Relaxed point defects in Ca11Si9As16 (P1)

Each is one defect in a periodic cell, named by the atoms that it adds and removes. Nearby atoms may have rearranged, and its site needn't be the most stable one. Unless it was free, the lattice is the bulk crystal's, which may come from another functional.

As in place of one Si atom (As49Ca33Si26, charge -5), loosely relaxed in r2SCAN:
108
Lattice="9.7833 -6.7796 0.0372 -11.5728 -6.787 -0.0237 -0.038 0.0327 -17.5772" pbc="T T T"
Ca -11.588 -6.766 -17.589
As -2.09 -8.55 -17.498
As 5.015 -8.556 -17.494
As 2.353 -1.775 -17.487
As -6.939 -5.091 -17.442
As 0.154 -5.101 -17.396
As 7.303 -5.089 -17.364
Si -3.546 -9.928 -16.333
Si 3.583 -9.942 -16.315
Si 0.901 -3.163 -16.328
Ca -7.947 -6.99 -15.395
Ca -0.834 -7.005 -15.362
As 1.733 -8.754 -15.297
As -5.396 -8.746 -15.325
Ca 6.288 -7.013 -15.346
As -0.938 -1.976 -15.311
As -3.3 -5.121 -15.154
As -0.625 -11.893 -15.139
As 3.823 -5.135 -15.138
Si -2.491 -10.61 -14.377
Si 1.943 -3.868 -14.37
Si -5.176 -3.849 -14.376
Si 1.06 -10.625 -14.012
Si -1.618 -3.847 -14.024
Si 5.502 -3.838 -14.031
As -4.177 -11.876 -13.282
As -6.867 -5.126 -13.263
As 0.249 -5.147 -13.26
As 5.285 -8.752 -13.058
As -1.834 -8.743 -13.089
As 2.6 -1.972 -13.123
Ca -4.412 -6.991 -13.04
Ca 2.742 -7.014 -13.005
Ca 0.065 -0.212 -13.035
Si 0.013 -9.929 -12.05
Si -2.655 -3.136 -12.061
Si 4.453 -3.142 -12.078
As -0.723 -11.861 -10.967
As -3.39 -5.095 -11.031
As 3.738 -5.081 -11.005
As -5.676 -8.564 -10.919
As 1.416 -8.521 -10.874
Ca -8.117 -6.9 -10.87
Ca 6.297 -6.606 -10.887
As -1.207 -1.752 -10.886
Ca -3.189 -10.209 -10.782
Ca -0.988 -6.804 -10.821
Ca -5.898 -3.484 -10.778
Ca 1.193 -3.535 -10.844
As 5.094 -7.937 -8.786
Ca -1.871 -13.491 -8.659
Ca -4.574 -6.615 -8.685
As -7.159 -5.401 -8.682
Ca 4.717 -3.485 -8.68
As 2.203 -1.864 -8.678
Ca 0.519 -10.205 -8.562
As -2.121 -8.497 -8.589
Ca 2.482 -6.676 -8.633
As -0.124 -5.081 -8.64
Ca -2.674 -3.327 -8.597
As -4.281 -11.673 -8.499
As 4.083 -9.997 -7.886
Si -7.785 -7.31 -7.575
Si -0.667 -7.037 -7.378
Si 6.429 -6.759 -7.246
Si 1.018 -3.444 -7.076
Si -3.519 -9.799 -6.851
As -1.519 -1.344 -6.569
As -5.779 -8.389 -6.485
As 1.209 -8.15 -6.468
As 3.052 -4.66 -6.486
As -0.787 -11.943 -6.323
As -3.571 -5.073 -6.287
Si -8.786 -6.56 -5.597
Si -1.766 -6.38 -5.461
Si -5.243 -6.368 -5.259
Si 5.346 -6.145 -5.26
Si 9.048 -6.342 -5.187
Si 1.83 -6.226 -5.22
As -7.15 -5.191 -4.551
As -4.286 -11.81 -4.411
As -0.086 -5.08 -4.415
Ca 0.279 -10.045 -4.308
As -2.384 -8.368 -4.333
As 4.795 -8.285 -4.269
Ca 4.659 -3.397 -4.305
Ca -2.455 -3.172 -4.322
As 2.047 -1.623 -4.309
Si -4.184 -7.138 -3.327
Si 2.993 -7.061 -3.342
Si 0.313 -0.34 -3.304
As -0.741 -11.946 -2.179
Ca 3.873 -10.234 -2.2
Ca -8.075 -6.815 -2.18
As -3.465 -5.168 -2.218
Ca -3.213 -10.261 -2.129
As -5.639 -8.512 -2.119
As 1.484 -8.449 -2.133
Ca -0.985 -6.781 -2.13
Ca 6.153 -6.726 -2.118
As 3.635 -5.134 -2.12
Ca 1.186 -3.474 -2.135
As -1.187 -1.669 -2.077
Ca 0.414 -10.286 -0.043
Ca -4.455 -6.812 -0.018
Ca 2.661 -6.82 0.015
Ca -2.289 -3.519 -0.037
Ca 4.845 -3.516 -0.01

As in place of one Si atom (As49Ca33Si26, charge +2, atomic moments summing to 0.5 μB), loosely relaxed in r2SCAN:
108
Lattice="9.7833 -6.7796 0.0372 -11.5728 -6.787 -0.0237 -0.038 0.0327 -17.5772" pbc="T T T"
Ca -4.482 -6.815 -17.576
Ca 2.63 -6.803 -17.552
As 2.344 -1.826 -17.554
As -2.098 -8.604 -17.547
As 5.02 -8.583 -17.545
As -6.933 -5.116 -17.411
As 0.16 -5.128 -17.406
As 7.295 -5.12 -17.393
Si -3.553 -9.961 -16.336
Si 3.581 -9.94 -16.32
Si 0.9 -3.188 -16.332
Ca -7.966 -7.041 -15.395
Ca -0.848 -7.03 -15.366
Ca 6.27 -7.033 -15.36
As -5.394 -8.771 -15.324
As 1.73 -8.762 -15.315
As -0.938 -1.99 -15.332
As -0.624 -11.915 -15.118
As -3.294 -5.143 -15.128
As 3.816 -5.139 -15.112
Si -2.511 -10.654 -14.373
Si -5.163 -3.854 -14.393
Si 1.94 -3.864 -14.357
Si 1.059 -10.623 -14.021
Si -1.608 -3.854 -14.037
Si 5.496 -3.85 -14.012
As -6.858 -5.128 -13.292
As 7.359 -5.138 -13.251
As 0.242 -5.134 -13.227
As -1.859 -8.759 -13.086
As 5.274 -8.76 -13.052
As 2.596 -1.965 -13.082
Ca 0.028 -0.219 -13.054
Ca -4.428 -7.003 -13.032
Ca 2.692 -7.005 -13.027
Si -0.001 -9.914 -12.068
Si -2.65 -3.129 -12.084
Si 4.423 -3.145 -12.059
As -0.758 -11.835 -10.979
As 3.646 -5.07 -10.957
Ca -3.298 -10.264 -10.879
As -5.759 -8.533 -10.85
Ca -1.006 -6.857 -10.895
Ca -8.072 -6.683 -10.928
Ca 6.117 -6.717 -10.868
As -3.335 -5.071 -10.945
Ca -5.891 -3.473 -10.873
Ca 1.175 -3.401 -10.853
As -1.294 -1.702 -10.86
As 1.407 -8.515 -10.829
Ca -1.96 -13.386 -8.805
Ca -4.598 -6.686 -8.773
Ca 0.259 -10.211 -8.674
Ca 2.47 -6.621 -8.683
Ca 4.676 -3.463 -8.668
Ca -2.374 -3.416 -8.675
As -9.287 -8.366 -8.631
As -6.998 -4.998 -8.62
As 7.179 -5.037 -8.577
As -2.316 -8.574 -8.477
As 4.916 -8.459 -8.5
As 0.408 -4.41 -8.024
As -0.597 -6.886 -7.728
Si 6.477 -6.962 -7.554
Si -7.71 -6.918 -7.592
Si 0.836 -2.375 -6.881
Si -3.634 -9.458 -6.645
Si 3.657 -9.397 -6.604
As -5.915 -8.262 -6.498
As 1.359 -8.331 -6.484
As -1.425 -1.42 -6.481
As -0.892 -11.824 -6.389
As -3.576 -5.065 -6.397
As 3.578 -5.088 -6.335
Si -8.843 -6.364 -5.652
Si -1.698 -6.35 -5.666
Si 5.455 -6.333 -5.568
Si -5.268 -6.317 -5.281
Si 1.879 -6.346 -5.256
Si 8.986 -6.233 -5.251
As 1.916 -1.655 -4.707
As -2.45 -8.356 -4.623
As 4.733 -8.328 -4.495
As 7.119 -5.035 -4.496
As -7.18 -5.22 -4.44
As -0.027 -5.213 -4.441
Ca 0.243 -10.068 -4.298
Ca -2.416 -3.306 -4.305
Ca 4.643 -3.275 -4.285
Si -4.219 -7.138 -3.387
Si 0.188 -0.365 -3.406
Si 2.901 -7.136 -3.333
As -0.743 -12.052 -2.283
As -3.429 -5.232 -2.275
As -5.629 -8.531 -2.166
As 3.674 -5.209 -2.239
As -1.203 -1.734 -2.158
Ca -3.239 -10.328 -2.117
As 1.484 -8.53 -2.126
Ca -0.95 -6.817 -2.051
Ca 6.169 -6.763 -2.069
Ca 1.17 -3.563 -2.125
Ca -5.917 -3.545 -2.141
Ca -8.03 -6.791 -2.004
Ca 0.389 -10.344 0.011
Ca -2.293 -3.563 -0.001
Ca 4.836 -3.56 0.018
Ca 0.007 -0.064 -0.002

As in place of one Si atom (As49Ca33Si26, charge -2, atomic moments summing to 0.5 μB), loosely relaxed in r2SCAN:
108
Lattice="9.7833 -6.7796 0.0372 -11.5728 -6.787 -0.0237 -0.038 0.0327 -17.5772" pbc="T T T"
Ca -4.491 -6.771 -17.57
Ca 2.631 -6.766 -17.55
Ca -0.035 0.029 -17.559
As -2.102 -8.55 -17.533
As 5.016 -8.553 -17.507
As 2.343 -1.763 -17.501
As -6.949 -5.09 -17.442
As 0.16 -5.096 -17.41
As 7.286 -5.083 -17.387
Si -3.543 -9.931 -16.34
Si 3.581 -9.937 -16.32
Si 0.902 -3.159 -16.328
Ca -7.947 -6.997 -15.388
Ca -0.832 -7.011 -15.371
As -5.388 -8.75 -15.315
As 1.74 -8.749 -15.3
Ca 6.285 -7.011 -15.349
As -0.936 -1.976 -15.308
As -0.623 -11.894 -15.133
As -3.287 -5.129 -15.132
As 3.828 -5.133 -15.131
Si -2.496 -10.615 -14.375
Si 1.949 -3.865 -14.369
Si -5.161 -3.847 -14.386
Si 1.065 -10.621 -14.019
Si -1.607 -3.846 -14.015
Si 5.511 -3.845 -14.021
As -4.18 -11.893 -13.278
As -6.856 -5.117 -13.272
As 0.259 -5.14 -13.259
As -1.833 -8.741 -13.079
As 2.616 -1.988 -13.09
As 5.283 -8.756 -13.047
Ca -4.406 -6.996 -13.026
Ca 2.731 -7.005 -13.011
Ca 0.06 -0.21 -13.043
Si 0.008 -9.926 -12.065
Si 4.469 -3.17 -12.054
Si -2.656 -3.142 -12.055
As -0.734 -11.856 -10.979
As -3.416 -5.076 -10.97
As 3.741 -5.105 -10.966
As -5.685 -8.567 -10.877
As 1.397 -8.508 -10.88
Ca -8.107 -6.869 -10.936
Ca 6.267 -6.676 -10.879
As -1.198 -1.76 -10.882
Ca -3.202 -10.243 -10.819
Ca -0.959 -6.733 -10.799
Ca -5.934 -3.481 -10.802
Ca 1.221 -3.535 -10.824
As 5.115 -8.275 -8.825
Ca -1.841 -13.487 -8.72
Ca 2.561 -6.794 -8.657
Ca -4.596 -6.657 -8.688
As -7.172 -5.333 -8.725
Ca 4.756 -3.502 -8.668
Ca -2.456 -3.418 -8.656
As -4.271 -11.772 -8.556
Ca 0.424 -10.174 -8.616
As -2.149 -8.453 -8.582
As 2.258 -1.846 -8.59
As 0.071 -5.039 -8.539
As 3.749 -9.995 -7.697
Si -7.777 -7.229 -7.529
Si 6.572 -6.975 -7.507
Si -0.676 -6.977 -7.4
Si -3.466 -9.694 -6.797
Si 0.863 -3.017 -6.734
As -5.825 -8.309 -6.478
As 1.146 -8.175 -6.479
As -1.372 -1.496 -6.496
As -0.862 -11.874 -6.347
As 3.568 -5.078 -6.326
As -3.619 -4.993 -6.316
Si -8.816 -6.438 -5.595
Si 5.426 -6.402 -5.545
Si -1.765 -6.294 -5.498
Si -5.263 -6.301 -5.253
Si 1.831 -6.303 -5.221
Si 9.016 -6.324 -5.21
As -7.167 -5.134 -4.516
As 7.129 -5.081 -4.496
As -0.02 -5.003 -4.479
As -2.41 -8.305 -4.4
As 2.009 -1.579 -4.409
Ca 0.253 -10.006 -4.296
As 4.703 -8.293 -4.332
Ca 4.672 -3.265 -4.255
Ca -2.494 -3.205 -4.267
Si -4.206 -7.099 -3.337
Si 2.933 -7.068 -3.311
Si 0.257 -0.323 -3.313
As -0.779 -11.94 -2.216
As -3.461 -5.16 -2.216
As 3.659 -5.13 -2.178
Ca -5.927 -3.469 -2.184
Ca -3.257 -10.262 -2.147
As -5.649 -8.477 -2.117
As 1.475 -8.453 -2.103
Ca -8.098 -6.781 -2.148
Ca -0.972 -6.751 -2.138
Ca 6.131 -6.75 -2.118
Ca 1.186 -3.468 -2.117
As -1.2 -1.673 -2.09
Ca 0.392 -10.292 -0.008
Ca -2.289 -3.522 -0.007
Ca 4.833 -3.513 0.01

As in place of one Si atom (As49Ca33Si26, charge -4, atomic moments summing to 0.4 μB), loosely relaxed in r2SCAN:
108
Lattice="9.7833 -6.7796 0.0372 -11.5728 -6.787 -0.0237 -0.038 0.0327 -17.5772" pbc="T T T"
Ca -4.49 -6.758 -17.578
Ca -0.032 0.027 -17.562
As 5.008 -8.553 -17.505
As -2.101 -8.547 -17.513
Ca 2.621 -6.775 -17.547
As 2.343 -1.763 -17.497
As -6.947 -5.086 -17.444
As 0.155 -5.093 -17.403
As 7.288 -5.08 -17.378
Si -3.55 -9.923 -16.337
Si 3.577 -9.937 -16.317
Si 0.901 -3.156 -16.329
Ca -7.949 -6.991 -15.396
Ca -0.836 -7.006 -15.369
Ca 6.285 -7.009 -15.35
As -5.394 -8.74 -15.32
As 1.733 -8.749 -15.291
As -0.939 -1.973 -15.312
As -0.624 -11.893 -15.134
As -3.294 -5.12 -15.146
As 3.825 -5.131 -15.133
Si -2.489 -10.604 -14.381
Si 1.943 -3.865 -14.371
Si -5.169 -3.844 -14.382
Si 1.064 -10.623 -14.009
Si -1.613 -3.843 -14.02
Si 5.506 -3.835 -14.028
As -4.172 -11.874 -13.29
As -6.86 -5.126 -13.271
As 0.253 -5.149 -13.264
As 5.289 -8.751 -13.058
As -1.826 -8.737 -13.089
As 2.609 -1.976 -13.119
Ca -4.405 -6.991 -13.031
Ca 2.745 -7.013 -12.999
Ca 0.07 -0.212 -13.037
Si -2.649 -3.131 -12.059
Si 4.46 -3.15 -12.069
Si 0.015 -9.929 -12.049
As -0.724 -11.86 -10.968
As -3.373 -5.093 -11.02
As 3.748 -5.089 -10.989
As -5.674 -8.566 -10.903
As 1.416 -8.519 -10.867
Ca -8.11 -6.894 -10.897
Ca 6.317 -6.608 -10.899
As -1.189 -1.757 -10.89
Ca -3.179 -10.206 -10.804
Ca -0.968 -6.782 -10.812
Ca -5.896 -3.492 -10.787
Ca 1.208 -3.534 -10.848
As 5.13 -8.026 -8.85
Ca -1.846 -13.504 -8.672
Ca -4.597 -6.581 -8.682
As -7.198 -5.393 -8.688
Ca 4.738 -3.49 -8.677
As 2.227 -1.889 -8.67
Ca 0.485 -10.202 -8.573
As -2.133 -8.468 -8.587
Ca 2.544 -6.754 -8.62
As -0.036 -5.075 -8.601
Ca -2.629 -3.358 -8.613
As -4.252 -11.681 -8.527
As 4.066 -10.034 -7.884
Si -7.805 -7.29 -7.556
Si -0.665 -7.028 -7.362
Si 6.506 -6.834 -7.384
Si 1.125 -3.466 -7.047
Si -3.502 -9.762 -6.858
As -1.477 -1.385 -6.553
As -5.804 -8.357 -6.484
As 1.191 -8.173 -6.462
As -0.84 -11.914 -6.321
As -3.58 -5.049 -6.286
As 3.359 -4.898 -6.323
Si -8.822 -6.522 -5.592
Si -1.77 -6.356 -5.456
Si 5.356 -6.27 -5.441
Si -5.261 -6.339 -5.26
Si 1.811 -6.286 -5.18
Si 8.993 -6.327 -5.193
As -7.171 -5.163 -4.551
As -0.066 -5.053 -4.431
As 7.154 -5.039 -4.426
Ca 0.257 -10.036 -4.296
As -2.397 -8.346 -4.335
As 4.72 -8.272 -4.313
Ca -2.48 -3.171 -4.309
As 2.015 -1.596 -4.318
Ca 4.665 -3.276 -4.239
Si -4.198 -7.112 -3.331
Si 2.944 -7.075 -3.294
Si 0.269 -0.322 -3.304
As -0.779 -11.932 -2.187
Ca 3.854 -10.242 -2.188
Ca -8.102 -6.783 -2.17
As -3.471 -5.151 -2.22
Ca -3.245 -10.253 -2.139
As -5.648 -8.473 -2.095
As 1.467 -8.464 -2.095
Ca -0.989 -6.765 -2.129
Ca 6.126 -6.74 -2.122
As 3.638 -5.128 -2.144
Ca 1.174 -3.459 -2.13
As -1.211 -1.665 -2.079
Ca 0.393 -10.293 -0.014
Ca -2.293 -3.515 -0.027
Ca 4.833 -3.506 0.005
